Relaxed structures from a DFT study of a free-standing (101) film of 6 cation layers cut from tetragonal (P42/nmc) HfO2; indexed on a 3.6 × 3.6 × 5.2 Å cell, bare, doped with 1 La for Hf and 1 interstitial H per 45 Å² cell

They can include metastable forms, forms that only their symmetry keeps from distorting, and reference structures, such as a clean host or a free molecule. Many lattices were held, and may come from another functional. Learned potentials proposed many of the starting structures, and made any amorphous part.

A film (1 H, 23 Hf, 1 La and 48 O atoms), relaxed in r2SCAN+rVV10:
73
Lattice="7.1306 0 0 3.5653 6.2695 0 0 0 31.6" pbc="T T F"
O 3.557 0.287 7.018
O 7.123 0.288 7.009
O 5.346 3.711 7.198
O 8.905 3.711 7.198
Hf 3.56 4.661 7.832
Hf 7.125 4.658 7.83
Hf 1.778 1.438 7.93
Hf 5.345 1.438 7.93
O 3.561 2.344 8.501
O 7.126 2.333 8.516
O 5.335 5.826 8.734
O 8.912 5.826 8.733
O 3.559 4.459 9.9
O 7.125 4.461 9.893
O 1.785 1.671 10.131
O 5.337 1.671 10.132
Hf 3.561 2.573 10.722
Hf 7.126 2.569 10.731
Hf 5.343 5.668 10.784
Hf 8.908 5.668 10.784
O 7.126 0.289 11.349
O 3.56 0.271 11.379
O 5.351 3.778 11.613
O 8.899 3.778 11.614
O 3.56 2.387 12.799
O 7.124 2.379 12.822
O 5.333 5.902 13.086
O 8.918 5.902 13.085
Hf 3.56 0.512 13.662
Hf 7.125 0.507 13.671
Hf 5.339 3.621 13.691
Hf 8.911 3.621 13.691
O 7.125 4.507 14.249
O 3.559 4.475 14.293
O 1.801 1.745 14.548
O 5.317 1.745 14.549
O 7.125 0.339 15.718
O 3.559 0.337 15.761
O 5.362 3.867 15.999
O 8.886 3.867 15.999
Hf 1.787 1.566 16.615
Hf 5.329 1.566 16.615
Hf 3.559 4.727 16.617
Hf 7.124 4.732 16.563
O 3.558 2.495 17.143
O 7.124 2.425 17.224
O 5.277 5.965 17.485
O 8.97 5.965 17.484
O 7.124 4.621 18.6
O 3.558 4.563 18.723
O 1.832 1.778 18.909
O 5.284 1.778 18.908
Hf 7.123 2.706 19.41
Hf 3.558 2.685 19.551
Hf 5.343 5.793 19.561
Hf 8.904 5.793 19.561
O 7.123 0.493 20.129
O 3.558 0.335 20.271
O 5.445 3.874 20.312
O 8.801 3.874 20.312
O 7.123 2.594 21.496
O 3.558 2.718 21.585
O 5.066 5.715 21.979
O 9.18 5.714 21.98
Hf 7.123 0.799 22.367
Hf 5.395 3.661 22.397
Hf 8.851 3.661 22.397
La 3.557 0.546 22.813
O 1.565 1.799 23.344
O 5.551 1.799 23.344
O 7.123 4.441 23.25
O 3.559 4.131 23.68
H 3.559 3.823 24.591

A film (1 H, 23 Hf, 1 La and 48 O atoms), relaxed in r2SCAN+rVV10:
73
Lattice="7.1306 0 0 3.5653 6.2695 0 0 0 31.7" pbc="T T F"
O 10.165 6.027 6.983
O 3.557 0.359 7.08
O 5.557 3.542 7.199
O 8.912 3.518 7.613
Hf 5.467 1.167 7.861
Hf 3.795 4.429 7.941
Hf 7.142 4.675 7.992
Hf 2.104 1.499 8.194
O 5.347 5.752 8.652
O 7.194 1.696 8.781
O 3.875 2.376 8.75
O 8.457 5.942 9.135
O 6.678 4.04 9.882
O 3.55 4.608 9.96
O 2.093 1.495 10.263
Hf 5.465 5.57 10.812
O 5.388 1.626 10.92
Hf 7.358 2.377 10.895
Hf 3.689 2.724 10.994
Hf 9.141 5.786 11.091
O 0.306 0.347 11.641
O 8.922 3.761 11.569
O 7.164 5.946 11.768
O 4.895 4.032 12.059
O 3.098 2.056 12.851
O 7.117 2.612 12.931
O 9.198 5.793 13.235
Hf 9.01 3.596 13.755
Hf 3.79 0.405 13.867
O 5.37 5.929 13.883
Hf 7.221 0.732 13.975
Hf 5.558 3.813 14.056
O 5.339 1.795 14.547
O 7.414 4.636 14.603
O 3.582 3.983 14.715
O 1.32 2.057 15.022
O 6.635 0.082 15.828
O 3.548 0.639 15.896
O 5.614 3.827 16.199
Hf 5.417 1.614 16.743
O 8.918 3.959 16.834
Hf 3.769 4.7 16.849
Hf 7.215 5.038 16.913
Hf 1.985 1.854 16.996
O 3.824 2.667 17.545
O 5.312 6.107 17.481
O 7.138 2.016 17.669
O 4.86 0.072 18.015
O 6.642 4.416 18.768
O 3.515 4.933 18.883
O 2.029 1.87 19.171
Hf 5.415 5.959 19.647
Hf 7.287 2.727 19.732
O 5.325 1.969 19.76
Hf 3.64 3.093 19.936
Hf 8.992 6.128 20.067
O 8.807 4.063 20.477
O 7.352 0.671 20.583
O 3.49 0.148 20.685
O 4.99 4.422 20.886
O 6.974 2.913 21.755
O 3.423 2.765 21.897
O 9.159 5.934 22.242
Hf 8.744 3.871 22.671
Hf 7.047 1.087 22.755
Hf 5.243 3.92 22.869
O 4.829 5.885 23.153
La 3.427 0.76 23.251
O 1.445 2.101 23.629
O 7.092 4.647 23.579
O 5.5 1.988 23.723
O 3.342 3.977 24.045
H 3.38 4.663 24.717

A film (1 H, 23 Hf, 1 La and 48 O atoms), relaxed in r2SCAN+rVV10:
73
Lattice="7.1306 0 0 3.5653 6.2695 0 0 0 30.9" pbc="T T F"
O 3.584 0.24 6.985
O 7.154 0.242 7
O 5.373 3.665 7.18
O 8.949 3.672 7.174
Hf 3.594 4.613 7.81
Hf 7.161 4.618 7.814
Hf 1.819 1.391 7.905
Hf 5.388 1.4 7.912
O 3.596 2.282 8.497
O 7.168 2.304 8.477
O 5.382 5.784 8.716
O 8.927 5.786 8.717
O 3.592 4.416 9.869
O 7.153 4.415 9.886
O 1.805 1.626 10.117
O 5.393 1.636 10.111
Hf 3.597 2.524 10.708
Hf 7.168 2.531 10.713
Hf 5.387 5.632 10.766
Hf 8.945 5.627 10.766
O 3.605 0.256 11.325
O 7.162 0.218 11.365
O 5.358 3.739 11.599
O 8.947 3.744 11.599
O 3.566 2.345 12.801
O 7.156 2.342 12.782
O 5.411 5.863 13.07
O 8.926 5.854 13.09
Hf 3.603 0.488 13.673
Hf 7.17 0.461 13.65
Hf 5.389 3.597 13.662
Hf 8.974 3.589 13.68
O 3.625 4.475 14.229
O 7.171 4.397 14.331
O 1.779 1.71 14.543
O 5.355 1.736 14.525
O 3.549 0.299 15.71
O 7.071 0.288 15.702
O 9.045 3.823 16.005
O 5.335 3.817 16.063
Hf 1.875 1.573 16.6
Hf 5.458 1.587 16.582
Hf 7.204 4.648 16.568
Hf 3.625 4.759 16.656
O 7.223 2.476 17.032
O 3.654 2.303 17.381
O 8.88 5.943 17.402
O 5.259 6 17.446
O 7.174 4.54 18.673
O 3.388 4.489 18.79
O 5.616 1.714 18.951
O 1.792 1.977 19.139
Hf 8.828 5.755 19.426
Hf 3.787 2.56 19.587
La 5.283 5.853 19.783
Hf 7.222 2.807 19.863
O 3.797 0.608 20.43
O 5.404 3.619 20.691
O 8.32 4.307 20.835
O 10.238 6.262 20.781
O 3.224 2.797 21.636
O 7.628 2.115 21.764
H 8.223 5.398 21.808
O 5.363 5.968 22.295
Hf 3.372 1.047 22.64
Hf 6.831 0.424 22.681
O 8.414 5.786 22.729
Hf 5.137 3.847 22.751
Hf 8.685 3.577 22.905
O 5.256 1.82 23.188
O 3.421 4.719 23.472
O 6.866 3.944 23.649
O 2.183 1.958 23.915

A film (1 H, 23 Hf, 1 La and 48 O atoms), relaxed in r2SCAN+rVV10:
73
Lattice="7.1306 0 0 3.5653 6.2695 0 0 0 30.7" pbc="T T F"
O 3.627 0.243 7.013
O 7.199 0.242 7.005
O 5.423 3.667 7.192
O 8.982 3.667 7.193
Hf 3.636 4.616 7.828
Hf 7.202 4.613 7.824
Hf 1.863 1.392 7.925
Hf 5.425 1.396 7.923
O 3.641 2.3 8.497
O 7.204 2.288 8.507
O 5.409 5.78 8.732
O 8.986 5.784 8.727
O 3.626 4.415 9.898
O 7.203 4.416 9.886
O 1.863 1.631 10.125
O 5.417 1.627 10.126
Hf 3.642 2.527 10.726
Hf 7.205 2.526 10.717
Hf 5.422 5.626 10.783
Hf 8.992 5.623 10.777
O 7.207 0.248 11.349
O 3.641 0.228 11.362
O 5.418 3.739 11.608
O 8.969 3.732 11.616
O 3.636 2.341 12.802
O 7.167 2.344 12.807
O 5.413 5.858 13.086
O 9.004 5.857 13.081
Hf 3.647 0.462 13.656
Hf 7.21 0.482 13.667
Hf 5.451 3.565 13.688
Hf 8.992 3.594 13.688
O 3.656 4.422 14.303
O 7.22 4.459 14.265
O 1.817 1.726 14.531
O 5.392 1.695 14.563
O 3.536 0.302 15.698
O 7.166 0.303 15.725
O 5.483 3.78 16.013
O 8.982 3.811 16.037
Hf 3.687 4.679 16.53
Hf 1.94 1.521 16.588
Hf 5.49 1.568 16.643
Hf 7.232 4.736 16.652
O 3.676 2.452 17.216
O 7.302 2.307 17.334
O 5.39 5.892 17.406
O 8.81 5.991 17.423
O 3.585 4.634 18.605
O 6.995 4.435 18.752
O 2.07 1.554 18.989
O 5.45 1.925 19.032
Hf 3.678 2.815 19.524
Hf 5.273 5.661 19.497
Hf 7.414 2.513 19.565
La 8.811 5.867 19.798
O 7.371 0.544 20.462
O 9.039 3.589 20.523
O 4.753 4.113 20.719
O 6.662 5.864 20.929
O 3.956 1.859 21.458
O 6.905 2.778 21.573
H 3.562 2.549 22.081
O 8.977 5.852 22.273
Hf 7.033 0.875 22.598
Hf 8.688 3.772 22.576
Hf 5.337 3.688 22.734
Hf 3.228 0.274 22.761
O 1.739 1.773 23.044
O 4.924 5.707 23.05
O 3.401 3.637 23.223
O 7.094 4.606 23.539
O 5.742 1.907 23.695

A film (1 H, 23 Hf, 1 La and 48 O atoms), relaxed in r2SCAN+rVV10:
73
Lattice="7.1306 0 0 3.5653 6.2695 0 0 0 31.2" pbc="T T F"
O 7.665 6.004 6.977
O 7.148 0.332 7.075
O 5.15 3.522 7.192
O 8.922 3.494 7.607
Hf 5.236 1.142 7.854
Hf 6.91 4.405 7.937
Hf 3.564 4.65 7.986
Hf 1.47 1.475 8.189
O 6.829 2.349 8.742
O 5.357 5.73 8.654
O 3.511 1.678 8.772
O 9.37 5.915 9.126
O 4.025 4.02 9.879
O 7.153 4.577 9.958
O 1.484 1.476 10.259
Hf 5.239 5.547 10.813
O 5.317 1.604 10.907
Hf 3.349 2.355 10.888
Hf 7.016 2.697 10.99
Hf 8.695 5.763 11.083
O 3.274 0.324 11.624
O 8.914 3.741 11.569
O 3.536 5.93 11.757
O 5.802 4.001 12.054
O 7.6 2.04 12.855
O 3.591 2.585 12.926
O 8.635 5.781 13.238
Hf 8.824 3.581 13.746
O 5.338 5.907 13.83
Hf 6.921 0.378 13.867
Hf 3.475 0.713 13.964
Hf 5.15 3.8 14.048
O 5.372 1.781 14.562
O 3.295 4.602 14.589
O 7.123 3.99 14.713
O 2.253 2.051 15.019
O 3.977 0.103 15.843
O 7.24 0.552 15.867
O 5.088 3.845 16.221
Hf 5.242 1.635 16.724
O 8.938 3.94 16.84
Hf 6.967 4.643 16.846
Hf 1.615 1.81 16.99
Hf 3.498 5.025 16.953
O 6.921 2.6 17.379
O 5.418 6.047 17.571
O 3.556 2.092 17.745
O 5.785 0.082 17.848
O 7.121 4.719 18.939
O 3.83 4.566 19.03
O 1.504 1.831 19.211
O 5.362 2.131 19.638
Hf 5.459 5.892 19.68
Hf 3.398 2.671 19.889
La 9.001 5.996 20.091
Hf 7.067 2.966 20.184
O 3.328 0.736 20.728
O 8.915 3.747 20.982
O 0.495 0.124 21.06
O 5.982 4.476 21.121
O 3.951 2.928 21.95
O 6.731 2.293 22.099
H 6.066 5.554 22.091
O 8.947 6.127 22.584
Hf 0.346 0.564 22.968
Hf 3.8 1.192 22.96
O 5.879 5.934 23.02
Hf 9.162 3.984 23.052
Hf 5.623 3.726 23.211
O 1.923 1.967 23.516
O 3.745 4.862 23.768
O 7.441 4.124 23.957
O 5.001 2.107 24.223

A film (1 H, 23 Hf, 1 La and 48 O atoms), relaxed in r2SCAN+rVV10:
73
Lattice="7.1306 0 0 3.5653 6.2695 0 0 0 31.3" pbc="T T F"
O 6.651 5.978 6.993
O 7.176 0.297 7.087
O 2.04 3.494 7.21
O 5.396 3.464 7.605
Hf 1.951 1.109 7.883
Hf 7.405 4.377 7.948
Hf 3.625 4.615 7.994
Hf 5.72 1.446 8.192
O 7.484 2.321 8.74
O 8.962 5.703 8.664
O 3.689 1.651 8.777
O 4.948 5.874 9.143
O 3.171 3.993 9.894
O 7.158 4.542 9.967
O 5.711 1.456 10.274
O 1.877 1.574 10.848
Hf 9.092 5.529 10.814
Hf 3.836 2.313 10.889
Hf 7.32 2.666 10.993
Hf 5.612 5.746 11.103
O 3.917 0.278 11.625
O 5.397 3.706 11.596
O 3.653 5.937 11.777
O 8.517 3.996 12.058
O 6.855 2.042 12.892
O 3.5 2.46 12.91
O 5.689 5.814 13.279
Hf 5.534 3.561 13.718
O 8.966 5.885 13.873
Hf 0.239 0.304 13.954
Hf 3.711 0.693 14.011
Hf 9.152 3.739 14.037
O 3.866 4.515 14.336
O 1.797 1.729 14.736
O 7.17 4.064 14.793
O 5.034 2.023 14.88
O 3.454 0.239 16.107
O 7.253 0.253 16.059
O 9.268 4.002 16.154
Hf 1.821 1.506 16.851
O 5.392 4.054 16.859
Hf 7.412 4.588 16.861
La 5.405 1.631 17.097
Hf 3.64 4.81 17.366
O 7.493 2.643 17.57
O 3.296 2.535 17.931
O 8.853 5.655 18.133
O 1.388 0.067 18.213
H 5.906 4.12 18.604
O 6.653 4.512 19.099
O 3.7 4.623 19.501
O 5.421 1.947 19.606
O 1.658 1.858 19.99
Hf 3.492 2.636 20.073
Hf 8.945 5.938 20.188
Hf 5.281 5.993 20.257
Hf 7.096 2.814 20.449
O 3.592 0.459 20.478
O 7.007 0.516 21.016
O 8.663 4.152 21.02
O 5.594 4.142 21.316
O 3.492 2.7 22.136
O 7.3 2.613 22.482
O 1.804 0.14 22.592
O 8.719 6.149 22.575
Hf 6.916 0.667 23.106
Hf 8.839 3.944 23.179
Hf 3.457 1.103 23.331
Hf 5.411 3.961 23.28
O 3.574 4.906 23.772
O 5.339 2 24.005
O 7.102 4.744 24.017
O 2.188 2.294 24.307

A film (1 H, 23 Hf, 1 La and 48 O atoms), relaxed in r2SCAN+rVV10:
73
Lattice="7.1306 0 0 3.5653 6.2695 0 0 0 31.1" pbc="T T F"
O 3.904 6.26 6.987
O 8.778 3.96 7.155
O 5.233 3.51 7.331
O 3.502 0.217 7.358
Hf 7.007 4.457 7.878
Hf 3.386 4.607 8.023
Hf 1.643 1.067 8.094
Hf 5.048 1.546 8.18
O 7.065 2.18 8.574
O 3.235 2.429 8.614
O 5.255 5.546 9.013
O 9.167 5.941 8.975
O 7.376 4.322 9.86
O 5.124 1.998 10.185
O 1.67 1.468 10.322
O 3.486 4.33 10.362
Hf 7.017 2.541 10.81
Hf 3.315 2.409 10.973
Hf 8.795 5.345 10.967
Hf 5.166 5.647 11.066
O 6.85 0.355 11.194
O 3.57 0.21 11.472
O 8.643 3.502 11.935
O 5.73 3.875 11.86
H 6.698 0.811 12.113
O 6.712 1.886 12.964
O 3.602 2.608 13.044
O 5.012 5.987 13.14
O 9.247 5.628 13.319
Hf 5.464 3.416 13.847
La 3.581 0.368 13.986
Hf 9.133 3.68 14.126
O 7.183 4.234 14.329
Hf 7.142 0.426 14.387
O 3.867 4.433 14.883
O 1.605 1.79 15.027
O 5.448 1.662 15.095
O 6.76 6.259 16.217
O 8.954 4.264 16.294
O 7.131 0.288 16.476
O 5.625 3.757 16.678
Hf 1.913 1.312 17.113
Hf 3.781 4.52 17.061
Hf 5.574 1.707 17.192
O 3.601 2.402 17.225
Hf 7.297 4.716 17.357
O 7.454 2.498 17.828
O 5.288 5.785 18.201
O 8.573 6.251 18.225
O 3.142 4.286 19.042
O 5.416 2.363 19.326
O 2.119 1.729 19.467
O 7.169 4.572 19.512
Hf 7.385 2.543 20.002
Hf 9.079 5.613 20.108
O 7.205 0.441 20.239
Hf 5.605 5.962 20.211
Hf 3.721 2.755 20.295
O 3.911 0.563 20.834
O 8.928 3.733 21.139
O 4.93 4.29 21.212
O 6.713 2.407 21.961
O 1.888 0.36 22.331
O 3.597 2.579 22.444
O 9.25 5.958 22.363
Hf 3.92 0.565 22.914
Hf 5.39 3.666 23.111
Hf 7.281 0.903 23.222
Hf 9.171 3.904 23.16
O 7.162 4.816 23.498
O 3.804 4.785 23.9
O 5.376 1.715 24.017
O 8.414 2.304 24.113

A film (1 H, 23 Hf, 1 La and 48 O atoms), relaxed in r2SCAN+rVV10:
73
Lattice="7.1306 0 0 3.5653 6.2695 0 0 0 30.6" pbc="T T F"
O 3.57 0.32 7.003
O 7.047 0.346 6.987
O 8.846 3.781 7.124
O 5.326 3.699 7.161
Hf 7.091 4.682 7.741
Hf 3.524 4.673 7.844
Hf 1.724 1.441 7.898
Hf 5.3 1.471 7.9
O 3.472 2.408 8.43
O 7.121 2.381 8.517
O 5.259 5.842 8.652
O 8.928 5.824 8.735
O 7.027 4.546 9.813
O 3.641 4.423 9.925
O 5.254 1.761 10.038
O 1.777 1.617 10.109
Hf 7.085 2.661 10.629
Hf 3.498 2.537 10.723
Hf 8.787 5.629 10.75
Hf 5.335 5.664 10.759
O 7.019 0.326 11.06
O 3.557 0.262 11.383
O 8.813 3.737 11.442
O 5.462 3.789 11.655
H 7.01 0.895 11.897
O 7.039 2.1 12.757
O 3.65 2.308 12.869
O 5.17 6.129 12.88
O 8.953 5.969 13.14
Hf 5.318 3.44 13.684
Hf 3.433 0.362 13.784
La 8.881 3.567 13.821
Hf 7.111 0.395 14.128
O 6.835 4.597 14.304
O 3.818 4.563 14.549
O 5.575 1.798 14.812
O 1.784 1.404 14.858
O 3.825 0.244 15.872
O 7.022 0.25 16.164
O 8.908 3.813 16.278
O 5.384 3.735 16.513
Hf 1.76 1.537 16.927
Hf 5.351 1.528 16.905
Hf 3.604 4.599 16.908
Hf 7.149 4.731 16.958
O 3.519 2.361 17.499
O 7.19 2.39 17.55
O 5.463 5.959 17.73
O 8.82 5.907 17.855
O 3.636 4.535 18.958
O 7.078 4.516 19.023
O 5.354 1.787 19.203
O 1.793 1.71 19.299
Hf 3.577 2.635 19.838
Hf 7.135 2.619 19.816
Hf 5.367 5.74 19.874
Hf 8.917 5.739 19.888
O 3.602 0.373 20.485
O 7.113 0.356 20.478
O 5.326 3.837 20.737
O 8.949 3.853 20.68
O 3.539 2.471 21.886
O 7.171 2.485 21.867
O 8.921 5.937 22.14
O 5.361 5.99 22.064
Hf 3.576 0.585 22.687
Hf 7.143 0.603 22.682
Hf 8.924 3.641 22.764
Hf 5.353 3.652 22.786
O 3.59 4.594 23.414
O 7.122 4.596 23.413
O 1.775 1.742 23.613
O 5.366 1.751 23.576

A film (1 H, 23 Hf, 1 La and 48 O atoms), relaxed in r2SCAN+rVV10:
73
Lattice="7.1306 0 0 3.5653 6.2695 0 0 0 30.9" pbc="T T F"
O 4.015 6.223 7.014
O 8.889 3.884 7.203
O 3.614 0.179 7.403
O 5.336 3.486 7.393
Hf 7.127 4.405 7.963
Hf 3.489 4.566 8.049
Hf 1.737 1.061 8.103
Hf 5.152 1.503 8.205
O 7.145 2.125 8.61
O 3.359 2.394 8.658
O 5.37 5.529 9.038
O 9.281 5.914 8.998
O 7.548 4.239 9.912
O 1.76 1.48 10.339
O 5.212 1.841 10.256
O 3.536 4.318 10.366
Hf 7.083 2.433 10.948
Hf 3.42 2.404 10.966
Hf 8.905 5.416 11
Hf 5.206 5.68 11.037
O 7.017 0.33 11.42
O 3.601 0.186 11.539
O 5.758 3.859 11.756
O 8.649 3.527 12.037
O 3.649 2.654 13.022
O 6.662 2.053 13.179
O 5.177 5.736 13.267
O 9.203 5.624 13.393
Hf 5.457 3.643 13.742
La 3.648 0.426 14.031
Hf 7.22 0.408 14.138
Hf 9.107 3.662 14.131
O 7.158 4.305 14.664
O 1.703 1.716 14.92
O 3.786 4.361 14.954
O 5.02 2.108 15.255
H 4.341 2.777 15.507
O 6.831 0.384 16.117
O 3.466 0.268 16.413
O 8.955 3.856 16.439
O 5.417 3.877 16.985
Hf 1.863 1.603 17.05
Hf 7.233 4.676 17.167
Hf 3.602 4.787 17.208
Hf 5.427 1.624 17.318
O 7.26 2.416 17.81
O 3.525 2.478 17.761
O 8.972 5.946 18.079
O 5.011 6.164 18.053
O 7.066 4.646 19.212
O 3.566 4.571 19.31
O 5.356 1.861 19.452
O 1.823 1.801 19.648
Hf 3.581 2.704 20.111
Hf 7.163 2.73 20.111
Hf 5.328 5.851 20.12
Hf 8.922 5.796 20.164
O 7.089 0.471 20.742
O 3.607 0.424 20.764
O 5.382 3.921 20.991
O 8.843 3.938 20.975
O 3.527 2.575 22.143
O 7.15 2.554 22.164
O 5.333 6.075 22.327
O 8.927 6.015 22.407
Hf 3.568 0.67 22.946
Hf 7.132 0.674 22.957
Hf 5.343 3.735 23.043
Hf 8.905 3.722 23.055
O 3.579 4.672 23.691
O 7.109 4.692 23.68
O 5.323 1.831 23.84
O 1.786 1.823 23.886

A film (1 H, 23 Hf, 1 La and 48 O atoms), relaxed in r2SCAN+rVV10:
73
Lattice="7.1306 0 0 3.5653 6.2695 0 0 0 31.2" pbc="T T F"
O 4.161 5.985 7.022
O 3.642 0.312 7.141
O 8.789 3.535 7.227
O 5.429 3.475 7.669
Hf 1.749 1.088 7.917
Hf 3.405 4.398 7.997
Hf 7.208 4.621 8.042
Hf 5.101 1.461 8.247
O 8.997 5.722 8.71
O 7.151 1.655 8.839
O 3.319 2.342 8.783
O 5.854 5.876 9.193
O 7.714 3.976 9.906
O 3.651 4.574 10.04
O 5.108 1.471 10.302
Hf 6.997 2.318 10.912
Hf 8.861 5.521 10.883
O 1.824 1.568 10.97
Hf 3.493 2.708 11.007
Hf 5.2 5.755 11.181
O 5.535 3.731 11.555
O 6.888 0.322 11.711
O 7.163 5.914 11.789
O 9.347 3.936 12.126
O 4.14 2.16 12.809
O 7.241 2.518 13.064
O 5.016 5.607 13.366
Hf 5.423 3.512 13.694
O 9.165 5.687 13.979
Hf 7.111 0.68 14.139
La 3.543 0.457 14.166
Hf 8.764 3.716 14.189
O 3.668 3.744 14.763
O 6.922 4.359 14.876
O 1.675 1.808 15.032
O 5.591 1.824 15.092
H 3.811 4.634 15.149
O 3.954 6.159 16.016
O 8.909 4.223 16.42
O 3.605 0.368 16.579
O 5.173 3.822 16.896
Hf 1.689 1.387 17.119
Hf 7.017 4.597 17.101
Hf 5.161 1.772 17.212
O 7.135 2.392 17.363
Hf 3.449 4.758 17.469
O 3.244 2.565 17.876
O 5.746 0.027 18.246
O 5.261 5.94 18.223
O 7.504 4.399 19.093
O 5.277 2.364 19.396
O 1.475 1.833 19.601
O 3.542 4.626 19.59
Hf 3.327 2.608 20.08
Hf 8.758 5.713 20.154
O 3.486 0.496 20.272
Hf 6.972 2.837 20.334
Hf 5.091 6.051 20.268
O 6.793 0.629 20.891
O 8.883 3.858 21.19
O 5.74 4.355 21.259
O 3.953 2.478 22.037
O 1.681 0.432 22.394
O 8.567 6.064 22.424
O 7.095 2.661 22.486
Hf 6.773 0.653 22.972
Hf 5.298 3.749 23.162
Hf 8.649 3.995 23.206
Hf 3.4 0.979 23.313
O 3.524 4.898 23.552
O 6.884 4.874 23.95
O 5.321 1.809 24.079
O 2.257 2.389 24.178
